Relaxed structures: amorphous SiO2/HfO2 with an oxide layer of 50% Ba and 50% Be

Each slab has the added oxide between SiO2 below and HfO2 above. Learned potentials melted, quenched and relaxed it. DFT then relaxed only its middle, for up to 12 steps.

A slab (Ba4Be4Hf24O104Si24), relaxed in r2SCAN:
160
Lattice="10.5 0 0 0 10.5 0 0 0 29" pbc="T T F"
O 4.413 2.258 5.398
O 3.94 5.146 5.448
O 2.058 3.404 5.587
O 4.41 7.723 5.702
O 5.436 10.142 5.789
O 2.868 0.084 5.859
Si 3.628 3.621 5.932
O 1.858 6.798 5.857
O 9.622 7.086 5.906
Si 4.308 0.776 6.147
O 0.536 1.276 6.096
O 7.02 7.79 6.064
Si 3.434 6.524 6.184
O 0.703 9.109 6.277
O 10.113 3.799 6.428
Si 5.616 8.594 6.353
Si 0.883 2.815 6.516
O 7.891 5.193 6.537
Si 0.564 7.515 6.534
Si 1.424 10.497 6.595
Si 8.194 6.815 6.658
O 8.135 2.381 7.249
Si 8.693 3.921 7.201
O 3.928 3.719 7.521
O 4.317 1.161 7.738
O 3.536 6.479 7.794
O 1.507 2.741 8.032
O 5.439 8.671 7.97
O 0.491 7.145 8.13
O 1.609 0.13 8.217
O 8.406 7.182 8.238
O 6.822 0.281 8.267
Si 7.302 1.797 8.533
Si 4.563 2.6 8.475
O 6.127 2.892 8.573
O 8.848 4.271 8.762
Si 1.221 1.483 9.019
Si 6.03 9.64 9.12
O 10.124 1.526 9.159
Si 9.74 7.282 9.177
Si 3.76 6.515 9.378
O 3.075 7.931 9.688
O 5.352 6.409 9.839
O 4.566 10.103 9.862
O 4.122 2.64 10.002
O 9.986 8.69 9.966
O 7.844 1.73 10.078
Si 8.87 4.656 10.306
O 3.034 5.385 10.299
O 9.745 6.06 10.324
O 6.772 8.923 10.34
O 1.837 1.73 10.478
Si 9.388 1.751 10.571
Si 3.374 9.205 10.613
O 7.435 5.048 10.951
O 1.859 9.707 10.981
O 9.533 3.352 11.103
Si 3.214 2.16 11.245
Si 6.08 5.912 11.219
Si 0.215 9.472 11.263
O 9.92 0.492 11.463
O 4.283 8.567 11.843
Si 5.933 8.732 11.757
Si 3.363 5.026 11.882
O 5.014 5.019 12.04
O 2.876 3.479 12.15
O 3.863 1.042 12.182
O 6.453 7.218 12.175
O 0.019 8.628 12.564
O 6.205 10.017 12.645
O 2.702 6.01 12.924
Be 5.21 0.752 12.962
Ba 0.193 6.308 13.214
O 5.525 1.472 14.231
Ba 7.661 0.127 14.707
Ba 4.123 7.448 14.9
Ba 3.423 1.913 15.188
O 10.013 7.99 15.293
O 1.685 6.704 15.631
O 2.122 9.306 15.807
Si 0.997 8.145 15.918
O 5.985 9.071 15.857
O 2.071 4.185 16.072
O 9.762 5.469 16.087
O 9.69 0.152 16.209
Be 0.959 5.373 16.24
Be 9.235 6.968 16.219
Be 0.071 1.191 16.787
O 0.032 2.622 17.305
O 8.45 7.8 17.316
O 4.115 0.326 17.609
O 4.384 3.01 17.611
O 0.722 8.242 17.583
O 7.627 2.937 17.66
O 4.401 5.571 17.686
O 4.053 8.238 17.651
Hf 5.753 9.498 17.7
O 7.59 0.011 17.833
O 7.609 5.427 17.787
O 0.908 0.379 17.867
Hf 9.338 4.244 17.885
Hf 2.739 4.343 17.907
O 0.855 5.361 17.925
Hf 9.414 9.555 17.916
Hf 2.499 9.525 18.065
Hf 6.012 4.2 18.211
O 6.133 8.013 19.084
Hf 4.223 1.621 19.24
Hf 7.666 1.587 19.23
O 2.359 2.791 19.18
Hf 4.263 6.927 19.238
Hf 7.849 6.91 19.183
Hf 0.591 1.799 19.309
Hf 0.726 6.888 19.308
O 9.407 2.891 19.547
O 2.413 8.069 19.504
O 9.547 8.102 19.543
O 9.458 0.324 19.62
O 5.969 2.812 19.632
O 9.473 5.531 19.624
O 2.604 0.273 19.738
O 5.863 0.311 19.653
O 2.624 5.558 19.692
O 5.954 5.551 19.754
O 0.734 1.444 21.363
O 4.236 1.442 21.361
O 7.736 1.442 21.361
O 0.734 6.695 21.371
O 4.234 6.693 21.365
O 7.739 6.692 21.368
O 0.737 4.169 21.563
O 4.236 4.168 21.562
O 7.739 4.167 21.561
O 0.737 9.417 21.56
O 4.237 9.416 21.558
O 7.741 9.415 21.561
Hf 2.487 0.032 21.846
Hf 5.99 0.03 21.845
Hf 9.488 0.032 21.847
Hf 2.486 5.283 21.854
Hf 5.988 5.281 21.852
Hf 9.487 5.283 21.855
Hf 0.736 2.695 22.949
Hf 4.236 2.693 22.947
Hf 7.737 2.693 22.947
Hf 4.238 7.946 22.95
Hf 0.737 7.948 22.953
Hf 7.739 7.945 22.951
O 2.489 1.401 23.317
O 5.987 1.401 23.315
O 9.484 1.399 23.32
O 9.485 6.65 23.329
O 2.493 6.652 23.325
O 5.985 6.653 23.32
O 2.486 3.841 23.377
O 5.987 3.841 23.375
O 9.487 3.84 23.377
O 2.486 9.094 23.373
O 5.989 9.093 23.372
O 9.489 9.092 23.376

A slab (Ba4Be4Hf24O104Si24), relaxed in r2SCAN:
160
Lattice="10.5 0 0 0 10.5 0 0 0 29" pbc="T T F"
O 0.461 9.756 5.275
O 0.655 1.933 5.38
O 9.621 7.134 5.47
O 3.019 0.403 5.708
O 9.746 4.379 5.774
Si 1.363 0.512 5.884
Si 9.87 8.713 5.969
O 8.379 9.39 5.958
Si 10.28 2.947 6.365
Si 9.252 5.818 6.418
O 5.738 10.232 6.388
O 7.651 5.815 6.823
O 3.642 8.702 6.826
Si 4.124 10.233 6.765
O 8.962 2.128 6.903
O 4.944 6.432 6.901
Si 7.14 9.61 7.016
O 2.16 6.698 7.364
O 0.056 8.493 7.421
O 1.25 0.537 7.501
Si 3.674 7.267 7.537
Si 6.43 6.566 7.616
O 0.745 3.134 7.681
O 6.796 8.162 7.679
O 10.139 5.967 7.774
Si 0.728 7.141 8.017
O 7.773 0.113 8.129
O 4.055 0.388 8.259
Si 8.644 1.46 8.355
Si 0.999 1.764 8.537
O 10.071 1.221 9.131
O 6.143 5.999 9.138
O 3.961 7.389 9.132
O 2.21 1.833 9.53
O 8.067 2.484 9.518
Si 3.226 0.552 9.648
O 1.01 7.45 9.582
O 2.395 9.736 10.08
Si 4.809 6.484 10.261
O 4.268 1.181 10.699
Si 1.266 8.661 10.693
O 10.297 9.39 10.731
O 4.908 4.818 10.815
Si 8.887 2.194 10.945
O 10.331 2.995 11.027
O 2.345 4.009 11.234
Ba 7.733 5.446 11.177
O 5.911 7.316 11.207
O 8.617 0.679 11.377
O 3.487 6.535 11.424
O 5.832 9.893 11.524
Si 3.562 4.945 11.758
O 8.052 8.584 11.879
Si 9.235 9.753 11.873
Si 4.977 0.647 12.025
Si 1.176 3.12 11.958
O 8.07 3.068 12.057
O 1.561 8.228 12.174
Si 6.425 8.537 12.16
O 1.641 1.584 12.259
O 5.873 1.748 12.736
O 3.811 0.192 13.072
Si 7.042 2.717 13.323
O 0.927 3.882 13.358
O 3.693 4.73 13.405
O 9.658 9.958 13.397
O 6.383 4.198 13.474
Si 2.47 1.02 13.551
O 6.003 8.372 13.679
Ba 3.176 7.995 13.899
Be 2.279 3.989 14.197
Be 5.06 4.381 14.189
O 2.943 2.393 14.316
Be 0.252 9.861 14.45
O 1.662 10.42 14.366
O 7.812 2.035 14.527
Ba 7.511 9.831 15.287
Ba 9.855 3.429 15.546
O 5.029 4.135 15.729
O 2.066 4.43 15.694
O 9.174 6.762 15.835
O 10.245 9.218 15.761
O 1.391 7.102 16.159
Si 10.395 7.72 16.316
O 4.645 1.175 16.388
Hf 3.261 2.667 16.377
O 7.639 4.698 16.416
O 1.489 1.782 16.553
Si 6.146 4.343 16.897
Hf 1.843 5.536 17.457
O 7.128 0.444 17.717
O 10.324 4.982 17.721
Hf 8.347 6.203 17.679
O 3.351 4.189 17.792
O 7.246 7.914 17.793
O 6.172 3.021 17.907
O 10.05 7.609 17.946
O 5.973 5.53 18.047
Hf 5.224 1.039 18.243
O 9.993 2.298 18.173
Hf 1.378 0.985 18.334
O 3.283 1.83 18.417
O 3.346 6.757 18.357
O 2.37 9.764 18.472
O 10.295 10.267 18.706
Hf 8.621 0.907 18.855
Be 4.718 6.076 19.026
O 5.013 9.74 19.166
O 8.305 4.766 19.325
Hf 10.147 3.81 19.479
O 1.517 4.695 19.517
Hf 3.211 8.399 19.532
Hf 6.699 8.603 19.554
Hf 3.148 3.459 19.691
Hf 10.017 8.548 19.715
Hf 6.487 3.88 19.79
O 4.703 4.791 20.023
O 8.245 9.861 20.04
O 1.357 2.155 20.09
O 5.107 2.204 20.105
O 5.081 7.337 20.079
O 8.417 7.328 20.116
O 8.242 2.333 20.161
O 1.356 7.72 20.158
O 3.147 3.382 21.786
O 6.649 3.383 21.786
O 10.15 3.381 21.788
O 3.15 8.633 21.784
O 6.652 8.634 21.783
O 10.152 8.634 21.782
O 3.149 0.856 21.979
O 6.651 0.858 21.98
O 10.149 0.854 21.982
O 3.15 6.106 21.981
O 6.647 6.106 21.981
O 10.146 6.106 21.983
Hf 1.399 1.97 22.27
Hf 4.9 1.97 22.268
Hf 8.401 1.971 22.271
Hf 1.398 7.219 22.266
Hf 4.899 7.221 22.267
Hf 8.397 7.22 22.268
Hf 3.148 4.633 23.37
Hf 6.646 4.633 23.37
Hf 10.148 4.633 23.372
Hf 3.149 9.884 23.368
Hf 6.65 9.884 23.368
Hf 10.149 9.881 23.369
O 1.399 3.338 23.743
O 4.898 3.337 23.741
O 8.4 3.339 23.743
O 1.398 8.588 23.737
O 4.901 8.589 23.738
O 8.399 8.588 23.739
O 1.4 0.529 23.796
O 4.898 0.53 23.793
O 8.398 0.53 23.797
O 1.399 5.779 23.794
O 4.898 5.779 23.795
O 8.395 5.779 23.797

A slab (Ba4Be4Hf24O104Si24), relaxed in r2SCAN:
160
Lattice="10.5 0 0 0 10.5 0 0 0 29" pbc="T T F"
O 3.448 8.718 5.371
O 0.634 7.739 5.525
O 6.03 9.548 5.5
O 8.596 8.468 5.859
O 4.009 0.845 5.967
O 7.993 0.663 6.132
Si 2.166 7.961 6.096
Si 4.506 9.771 6.082
O 9.42 3.087 6.25
O 9.349 5.873 6.342
O 2.666 6.396 6.323
Si 7.485 9.611 6.273
O 3.148 3.468 6.434
Si 9.773 7.464 6.415
O 10.472 0.589 6.516
Si 9.185 1.55 6.81
Si 3.411 1.947 7.029
Si 2.521 4.906 7.031
Si 9.834 4.478 7.056
O 0.948 4.583 7.204
O 1.863 9.152 7.211
Si 1.078 0.036 7.572
O 2.069 1.305 7.688
O 4.611 9.432 7.679
O 7.209 9.273 7.836
O 10.144 7.732 7.992
O 4.399 2.02 8.327
O 8.902 1.745 8.41
O 3.348 5.159 8.388
O 9.188 4.302 8.544
Si 5.838 8.989 8.634
O 0.243 10.16 8.912
O 5.655 7.423 9.022
Si 8.469 2.998 9.316
O 6.827 2.642 9.416
Si 10.293 8.59 9.363
Si 5.524 1.616 9.507
O 5.785 10.442 9.532
Si 2.917 5.324 9.989
O 1.015 7.997 10.179
O 3.479 6.858 10.27
O 9.008 8.549 10.341
Ba 2.803 9.759 10.331
O 1.393 5.392 10.386
Si 5.047 7.107 10.495
O 9.254 2.992 10.697
O 4.777 1.814 10.917
O 3.808 4.422 11.02
Be 1.12 6.73 11.114
O 5.882 5.943 11.16
O 4.952 8.519 11.281
Si 8.63 8.296 11.929
O 2.687 1.142 12.054
Si 4.963 4.916 12.098
O 7.304 9.214 12.062
O 8.578 6.7 12.247
Si 9.595 2.925 12.282
Si 4.258 1.474 12.438
O 5.925 3.667 12.399
O 0.239 1.803 12.541
O 1.101 7.088 12.602
Si 5.773 9.139 12.559
O 1.389 9.737 12.698
O 5.136 0.11 12.788
O 8.203 2.45 12.934
O 9.933 4.427 12.863
O 9.615 8.883 13.047
Si 1.439 0.841 13.106
O 4.427 5.801 13.312
Si 0.656 8.425 13.39
Si 8.974 5.657 13.47
Si 7 3.368 13.582
O 4.093 2.377 13.714
O 5.704 8.204 13.812
O 7.607 4.87 13.887
Be 4.897 6.971 14.27
O 1.726 0.947 14.653
O 9.521 6.293 14.837
O 6.64 2.65 14.915
O 0.893 8.241 14.96
Ba 2.18 5.514 15.068
Ba 6.986 0.122 15.345
O 1.503 3.175 15.627
Hf 3.353 2.172 15.651
O 4.333 7.067 15.654
Be 0.746 1.803 15.814
O 9.697 1.357 15.855
O 4.444 0.452 16.053
O 4.102 3.95 16.08
Ba 8.584 3.743 16.312
Hf 10.147 7.704 16.467
O 8.852 9.184 16.534
O 1.258 1.312 17.341
O 0.515 6.025 17.366
Hf 4.752 7.304 17.512
Hf 9.916 0.301 17.575
O 6.338 2.419 17.618
O 6.022 5.587 17.592
O 0.626 9.054 17.607
O 5.997 9.083 17.552
O 3.707 2.06 17.825
Hf 4.514 0.115 18.028
Hf 4.597 3.958 18.013
O 3.377 5.98 18.116
O 3.461 8.804 18.11
O 9.274 2.175 18.36
O 8.292 7.307 18.744
O 8.257 0.095 18.832
Hf 1.623 5.564 19.023
Hf 2.02 2.018 19.113
Be 9.651 3.421 19.091
O 8.37 4.192 19.116
Hf 7.217 8.946 19.15
Hf 7.326 2.027 19.189
O 2.914 3.869 19.216
Hf 1.796 9.207 19.224
Hf 7.135 5.722 19.25
O 3.082 0.345 19.505
O 0.527 0.339 19.631
O 5.879 0.396 19.607
O 0.5 3.815 19.599
O 5.787 7.377 19.65
O 5.843 3.908 19.712
O 1.004 7.369 19.723
O 1.779 2.128 21.313
O 7.029 2.118 21.314
O 1.782 5.617 21.308
O 7.031 5.62 21.311
O 1.781 9.12 21.312
O 7.032 9.114 21.313
O 4.504 2.118 21.507
O 9.752 2.123 21.504
O 4.506 5.618 21.504
O 9.755 5.62 21.501
O 4.506 9.117 21.504
O 9.757 9.123 21.507
Hf 0.37 0.373 21.797
Hf 5.62 0.367 21.798
Hf 0.372 3.872 21.794
Hf 5.621 3.869 21.797
Hf 0.373 7.369 21.792
Hf 5.624 7.367 21.797
Hf 3.036 2.119 22.895
Hf 8.286 2.12 22.897
Hf 3.037 5.617 22.893
Hf 8.289 5.618 22.894
Hf 3.037 9.116 22.895
Hf 8.287 9.118 22.896
O 1.743 0.375 23.266
O 4.183 0.366 23.32
O 6.993 0.368 23.267
O 9.434 0.371 23.322
O 1.744 3.875 23.27
O 4.186 3.868 23.321
O 6.995 3.872 23.267
O 9.437 3.87 23.32
O 1.745 7.369 23.264
O 4.186 7.367 23.321
O 6.996 7.369 23.271
O 9.437 7.368 23.317

A slab (Ba4Be4Hf24O104Si24), relaxed in r2SCAN:
160
Lattice="10.5 0 0 0 10.5 0 0 0 29" pbc="T T F"
O 6.463 9.793 5.418
O 0.962 0.732 5.471
O 8.982 10.395 5.479
O 3.79 0.089 5.699
O 9.45 2.54 5.72
O 8.366 7.775 5.656
O 7.145 3.904 5.799
O 9.337 5.275 6.029
Si 7.912 9.303 5.997
Si 9.97 1.032 6.079
O 4.889 5.607 6.102
O 4.597 8.189 6.146
Si 2.286 0.317 6.335
O 4.737 3.018 6.342
Si 5.062 9.721 6.256
Si 8.681 3.822 6.367
Si 5.747 4.28 6.534
Si 9.066 6.73 6.711
Si 4.341 6.861 7.007
O 0.046 7.358 7.041
O 1.889 9.407 7.047
O 2.49 1.681 7.209
O 2.732 6.909 7.352
Si 3.699 2.698 7.532
Si 1.471 7.931 7.605
O 7.829 9.237 7.631
O 9.979 0.842 7.695
O 5.452 10.163 7.795
O 8.748 3.639 7.987
O 8.011 6.479 7.97
O 3.157 4.156 8.072
O 6.177 4.528 8.084
O 5.326 6.929 8.316
O 0.675 4.201 8.711
Si 6.609 5.971 8.691
Si 6.807 9.943 8.685
O 4.516 2.015 8.751
Si 9.263 0.737 9.129
O 7.62 0.793 9.122
Si 9.75 3.596 9.235
O 1.212 8.197 9.228
Si 2.162 4.187 9.353
O 9.65 9.775 9.699
O 9.772 2.092 9.883
O 6.672 8.995 9.987
O 2.475 2.819 10.181
Si 3.948 2.099 10.28
O 9.174 4.608 10.331
O 6.803 5.903 10.257
Si 0.081 8.597 10.326
O 2.377 5.417 10.392
O 3.815 0.575 10.727
O 9.864 7.168 10.741
O 4.856 2.919 11.363
Si 9.632 5.701 11.416
Si 6.804 8.991 11.6
Si 6.762 6.043 11.845
O 0.402 9.322 11.777
Si 2.06 5.417 12.005
O 0.44 5.047 12.138
O 6.405 7.566 12.226
O 3.284 9.04 12.207
O 8.262 9.362 12.194
O 5.775 10.096 12.156
Si 4.123 10.374 12.155
O 8.306 5.787 12.411
O 5.653 5.118 12.486
Si 4.675 3.823 12.742
O 3.068 4.313 12.718
O 2.176 6.745 12.824
Si 9.707 9.479 13.001
O 3.973 0.863 13.392
Hf 1.927 8.6 13.584
O 10.233 8.217 13.871
O 1.525 0.085 13.995
O 9.487 0.244 13.962
Ba 6.837 1.125 13.992
O 5.112 3.214 14.133
Be 2.804 0.858 14.383
Be 0.284 0.554 14.982
O 3.207 8.439 15.024
Ba 2.125 4.022 15.348
Ba 8.58 6.75 15.279
O 0.058 2.063 15.68
O 5.775 10.199 15.707
O 2.8 1.508 15.761
O 0.215 5.643 16.11
O 5.757 7.096 16.305
Hf 4.572 8.79 16.313
O 0.768 10.073 16.383
Be 2.137 0.475 16.759
Ba 5.104 1.883 17.065
O 3.467 10.27 17.538
Hf 10.35 2.259 17.568
O 4.115 4.456 17.634
O 8.96 7.831 17.625
O 9.147 0.576 17.825
O 9.227 4.004 17.762
O 3.708 7.554 17.852
O 1.345 3.806 17.991
Hf 0.197 5.574 18.039
Hf 5.208 6.173 17.994
O 0.949 7.516 18.037
Hf 10.457 9.293 18.028
O 1.439 1.188 18.212
O 7.023 5.554 18.668
O 6.919 2.474 18.92
O 6.223 10.416 18.857
O 6.125 7.853 19.039
Hf 2.957 4.172 19.279
Hf 8.032 7.434 19.331
Be 5.464 9.196 19.258
Hf 2.82 0.39 19.389
Hf 7.911 0.72 19.392
Hf 8.064 3.975 19.383
Hf 2.474 7.577 19.402
O 1.639 5.719 19.572
O 1.415 9.398 19.555
O 3.699 2.27 19.736
O 9.317 5.83 19.808
O 9.025 9.287 19.811
O 9.35 2.326 19.886
O 4.141 5.818 19.875
O 4.059 9.25 19.931
O 2.812 0.551 21.526
O 8.066 0.557 21.511
O 2.813 4.041 21.532
O 8.066 4.053 21.512
O 2.815 7.539 21.525
O 8.068 7.551 21.509
O 0.09 0.553 21.721
O 5.336 0.553 21.709
O 0.091 4.051 21.724
O 5.338 4.051 21.715
O 5.339 7.549 21.705
O 0.094 7.554 21.716
Hf 4.218 2.301 22.011
Hf 9.475 2.303 22.003
Hf 4.221 5.799 22.01
Hf 9.476 5.803 21.999
Hf 4.223 9.299 22.003
Hf 9.478 9.303 22
Hf 1.558 0.549 23.112
Hf 6.806 0.554 23.094
Hf 1.556 4.048 23.116
Hf 6.81 4.053 23.096
Hf 1.558 7.548 23.11
Hf 6.809 7.553 23.091
O 0.406 2.3 23.54
O 2.849 2.293 23.489
O 5.658 2.303 23.531
O 8.097 2.307 23.468
O 0.406 5.803 23.537
O 2.848 5.798 23.485
O 5.658 5.806 23.531
O 8.098 5.807 23.463
O 0.407 9.301 23.538
O 2.85 9.294 23.473
O 5.658 9.303 23.524
O 8.097 9.304 23.461

A slab (Ba4Be4Hf24O104Si24), relaxed in r2SCAN:
160
Lattice="10.5 0 0 0 10.5 0 0 0 29" pbc="T T F"
O 3.967 4.629 5.324
O 3.258 1.998 5.559
O 1.226 3.705 5.615
O 4.621 7.228 5.657
Si 2.859 3.557 5.919
O 6.643 5.344 5.987
Si 5.016 5.669 6.071
O 6.356 9.007 6.321
O 9.648 1.973 6.387
O 9.304 4.615 6.367
O 8.404 7.239 6.425
O 3.869 9.921 6.375
O 8.76 9.915 6.548
Si 10.417 3.417 6.597
Si 4.815 8.59 6.591
Si 3.644 0.997 6.806
Si 8.084 5.656 6.751
Si 7.81 8.662 6.953
Si 8.967 0.831 7.336
O 5.014 1.647 7.394
O 2.965 3.715 7.53
O 4.716 5.544 7.648
O 2.458 1.23 7.948
O 7.546 1.38 7.894
O 0.539 3.223 8.116
O 4.599 8.04 8.12
O 2.336 6.853 8.304
O 8.011 5.58 8.38
Si 6.07 1.26 8.541
Si 2.073 2.758 8.482
Si 3.93 6.607 8.546
O 9.85 0.458 8.63
O 7.625 8.585 8.586
O 5.637 10.237 8.91
O 10.43 6.488 9.104
O 0.984 8.976 9.196
Si 1.221 7.405 9.342
Si 9.057 5.774 9.63
O 6.064 2.377 9.724
Si 6.58 9.13 9.704
Si 0.049 10.15 9.832
O 2.596 3.135 9.945
O 3.954 6.167 10.107
O 6.001 7.746 10.326
O 9.325 4.357 10.419
O 1.034 0.817 10.462
O 6.325 5 10.538
O 8.316 6.664 10.794
Si 6.087 3.456 10.908
O 1.646 7.11 10.91
O 9.691 9.485 10.966
O 7.059 10.027 10.987
Si 6.712 6.496 11.123
Si 3.014 6.359 11.432
Si 3.041 3.379 11.473
O 4.668 3.224 11.693
O 7.415 3.129 11.928
Si 9.103 3.749 11.923
O 2.613 4.862 11.94
Si 0.826 1.38 11.954
O 10.008 2.379 12.06
O 2.203 2.26 12.295
O 6.287 6.672 12.645
O 3.64 7.245 12.574
Si 6.657 10.016 12.556
Be 5.09 7.669 12.755
O 5.316 9.186 12.789
Ba 10.303 8.225 12.883
O 0.795 0.263 13.095
O 6.424 0.989 13.227
O 9.256 4.675 13.183
Be 7.007 2.409 13.304
O 7.848 9.31 13.462
Ba 3.392 0.102 13.869
O 7.183 2.951 14.702
Ba 0.021 2 15.044
O 2.607 3.075 15.104
Si 7.816 9.521 15.095
O 2.349 6.549 15.326
O 8.401 0.47 15.458
Hf 6.471 1.401 15.736
O 4.565 1.497 15.731
Ba 8.271 5.212 15.661
O 8.572 8.269 15.738
O 3.94 8.738 15.697
O 6.298 9.69 15.716
O 2.034 0.734 16.084
Be 3.067 1.911 16.132
Hf 2.538 4.717 16.081
Si 2.661 7.859 16.214
O 0.527 4.141 16.426
O 1.352 8.738 16.419
O 4.467 4.617 16.627
Be 1.601 10.136 17.017
Hf 5.18 8.806 17.371
O 9.563 6.616 17.559
O 6.516 7.254 17.625
O 10.215 1.78 17.738
O 6.483 1.964 17.652
O 3.439 7.497 17.673
O 3.071 2.484 17.845
Hf 8.438 8.241 17.802
Hf 5.116 3.559 18.098
Hf 0.846 3.36 18.227
O 6.879 4.571 18.231
O 2.139 5.056 18.234
O 6.965 9.665 18.323
O 4.524 10.262 18.596
O 1.629 10.379 18.592
O 9.637 9.387 18.782
Hf 10.215 0.649 19.331
Hf 6.575 0.817 19.328
Hf 3.098 1.019 19.275
O 10.053 4.331 19.273
Hf 6.438 6.107 19.355
Hf 10.183 6.222 19.367
Hf 3.174 6.349 19.356
O 4.675 4.925 19.5
O 8.353 1.543 19.843
O 4.936 2.078 19.838
O 8.299 7.099 19.791
O 1.329 2.077 19.91
O 1.386 7.182 19.893
O 4.899 7.443 19.852
O 3.11 0.814 21.517
O 6.606 0.815 21.515
O 10.105 0.813 21.512
O 3.109 6.064 21.515
O 6.603 6.064 21.517
O 10.107 6.063 21.512
O 3.11 3.34 21.708
O 6.604 3.341 21.709
O 10.109 3.338 21.707
O 3.11 8.59 21.708
O 6.605 8.592 21.707
O 10.107 8.59 21.707
Hf 1.359 2.225 21.995
Hf 4.857 2.223 21.999
Hf 8.356 2.225 21.997
Hf 1.358 7.476 21.994
Hf 4.858 7.473 21.998
Hf 8.357 7.476 21.997
Hf 3.109 4.81 23.099
Hf 6.606 4.809 23.101
Hf 10.109 4.81 23.096
Hf 3.11 10.059 23.099
Hf 6.608 10.061 23.099
Hf 10.108 10.063 23.097
O 1.354 0.856 23.469
O 4.861 0.854 23.475
O 8.36 0.855 23.472
O 1.361 3.662 23.523
O 4.856 3.66 23.53
O 8.357 3.66 23.523
O 1.355 6.104 23.466
O 4.857 6.103 23.473
O 8.359 6.101 23.467
O 1.36 8.915 23.52
O 4.858 8.911 23.526
O 8.357 8.912 23.523

A slab (Ba4Be4Hf24O104Si24), relaxed in r2SCAN:
160
Lattice="10.5 0 0 0 10.5 0 0 0 29" pbc="T T F"
O 2.502 4.258 5.203
O 5.231 5.897 5.425
O 10.445 3.09 5.621
Si 3.899 4.96 5.852
O 7.493 2.953 6.047
O 7.966 6.501 6.082
Si 1.437 3.488 6.216
O 4.702 3.563 6.18
Si 9.06 3.06 6.562
Si 6.396 6.218 6.569
O 0.376 6.528 6.595
O 3.147 6.063 6.825
O 2.119 2.193 6.88
Si 6.14 3.351 6.929
Si 9.309 6.097 6.965
O 9.16 4.525 7.206
O 5.918 7.503 7.425
O 6.425 4.864 7.506
Si 1.668 5.991 7.515
O 9.197 1.808 7.595
O 1.319 4.409 7.576
O 5.834 2.175 7.999
O 3.481 0.656 8.245
O 5.696 10.062 8.163
Si 2.323 1.757 8.432
O 9.209 6.753 8.413
Si 6.169 8.598 8.584
Si 5.029 0.92 8.663
O 7.749 8.847 8.775
O 0.892 1.212 8.954
O 1.892 6.64 8.995
Si 9.854 1.72 9.077
O 2.948 2.847 9.523
Si 8.261 7.448 9.481
O 6.921 6.512 9.721
O 7.747 4.146 9.796
O 8.982 0.681 9.942
O 10.007 3.102 9.866
O 5.437 8.494 10.046
O 5.015 1.481 10.213
O 5.136 4.291 10.172
Si 6.556 5.059 10.373
Si 4.267 2.919 10.526
Si 1.893 6.887 10.581
Si 8.816 3.567 10.837
O 3.299 7.493 10.879
O 8.993 7.58 10.892
O 0.929 8.087 11.187
O 1.497 5.507 11.366
Si 4.644 8.166 11.417
Si 8.743 0.919 11.549
O 8.008 2.404 11.645
O 9.54 4.512 11.906
O 6.958 5.196 11.956
O 7.681 10.269 12.024
O 3.869 2.969 12.086
Si 10.088 7.801 12.053
O 5.193 6.906 12.279
O 10.077 1.066 12.36
O 4.441 9.39 12.412
Si 0.403 5.132 12.514
Ba 1.903 0.307 12.614
Si 6.531 6.408 12.975
O 10.36 6.565 13.065
O 7.523 7.702 13.051
O 9.687 8.987 13.069
Si 8.053 9.246 13.212
Si 4.165 2.665 13.721
O 0.83 4.199 13.711
O 4.93 1.274 13.812
O 2.618 2.447 14.271
Ba 8.171 3.378 14.355
O 6.59 5.725 14.411
O 4.869 3.872 14.488
Hf 4.687 9.778 14.488
O 7.554 9.719 14.629
O 2.819 9.853 14.779
Si 1.373 3.254 14.963
Be 5.371 5.115 15.183
O 5.126 7.96 15.205
O 0.236 2.199 15.365
Be 7.16 0.377 15.655
O 8.271 1.387 15.833
Ba 8.026 7.29 15.98
O 1.814 4.247 16.136
O 5.717 0.034 16.164
Be 9.71 1.522 16.334
O 8.75 4.929 16.332
Be 4.719 7.28 16.483
O 5.12 5.715 16.61
Ba 1.712 9.739 17.079
O 10.082 0.703 17.65
O 4.157 8.167 17.7
O 9.988 8.454 17.876
O 3.611 0.456 18.02
O 10.477 3.177 18.029
O 7.07 8.652 18.036
O 3.556 3.172 18.072
Hf 1.751 4.291 18.133
O 7.115 0.734 18.172
O 6.913 3.676 18.165
Hf 8.918 4.507 18.195
Hf 5.356 10.093 18.151
Hf 5.035 4.545 18.37
Hf 8.694 10.028 18.512
O 0.307 5.668 18.597
O 3.132 5.674 18.682
O 8.409 6.266 19.072
O 5.457 6.161 19.515
Hf 3.64 7.39 19.516
Hf 10.359 7.371 19.476
Hf 3.429 1.768 19.576
Hf 0.04 1.896 19.622
Hf 6.98 2.147 19.628
O 1.643 0.774 19.687
Hf 6.948 7.469 19.671
O 5.291 0.897 19.812
O 1.749 8.134 19.796
O 8.825 0.823 20.015
O 1.724 3.341 20.021
O 5.23 8.711 20.045
O 5.228 3.406 20.104
O 8.742 3.392 20.058
O 8.731 8.636 20.128
O 3.487 2.208 21.722
O 6.989 2.211 21.721
O 10.489 2.208 21.721
O 3.488 7.459 21.725
O 6.992 7.46 21.724
O 10.491 7.459 21.724
O 3.494 4.735 21.918
O 6.994 4.737 21.916
O 10.495 4.736 21.918
O 3.493 9.984 21.918
O 6.993 9.986 21.915
O 10.493 9.985 21.918
Hf 1.743 3.62 22.208
Hf 5.244 3.622 22.205
Hf 8.744 3.622 22.206
Hf 1.742 8.871 22.209
Hf 5.243 8.872 22.207
Hf 8.743 8.872 22.208
Hf 3.494 0.958 23.306
Hf 6.994 0.958 23.304
Hf 10.493 0.957 23.306
Hf 3.495 6.205 23.308
Hf 6.995 6.207 23.307
Hf 10.495 6.207 23.308
O 1.74 2.25 23.681
O 5.241 2.252 23.677
O 8.741 2.252 23.677
O 1.746 5.059 23.733
O 5.246 5.06 23.732
O 8.745 5.06 23.731
O 1.74 7.5 23.683
O 5.241 7.501 23.679
O 8.743 7.501 23.681
O 1.744 10.309 23.732
O 5.245 10.31 23.731
O 8.743 10.31 23.731
